Crystal record: Y3CH5 (P-62m)

Y3CH5 was derived from Y3CF5 (P-62m; itself a randomly generated crystal) by replacing F by H.

Method
The geometry is from r2SCAN (VASP, 520 eV cutoff) under symmetry constraints. Values from PBEsol (VASP) and the machine-learned potential SevenNet-l3i5 follow a separate relaxation.

Computing times, on virtual CPUs of a shared server
Method | k-points | One run
r2SCAN (VASP) | 5×5×8 | not given
r2SCAN (GPAW) | 5×5×8 | 1.8 min on 2 CPUs
PBEsol (VASP) | 5×5×8 | not given
rSCAN (Quantum ESPRESSO) | 5×5×8 | not given
SevenNet-l3i5 | n/a | under 1 s on 1 CPU
One run is the wall time to compute the 9-atom cell from scratch, at fixed geometry with those k-points, plus any analysis of its bands, orbitals and charges, which differs between methods.

A machine-learned potential finds that this structure, once disturbed, distorts and gains at least 258 meV per atom. The formation energy's elemental references include diamond-cubic C.

Properties
Method | Formation energy (eV/atom) | Volume per atom (Å³)
r2SCAN | −0.341 | 12.91
PBEsol | −0.261 | 12.25
SevenNet-l3i5 | −0.264 | 12.48

It has no band gap in r2SCAN.

Stability
At 0 K, SevenNet-l3i5 finds it unstable, with imaginary vibration at the zone centre (down to 197i cm⁻¹).

Structure
Hexagonal, P-62m (No. 189), with a = 6.305 Å, c = 3.374 Å
C 1a (0, 0, 0)
H 3f (0, 0.5234, 0), 2d (1/3, 2/3, 1/2)
Y 3g (0, 0.3014, 1/2)

Y has 2 C at 2.54 and 4 H at 2.19 to 2.21 Å.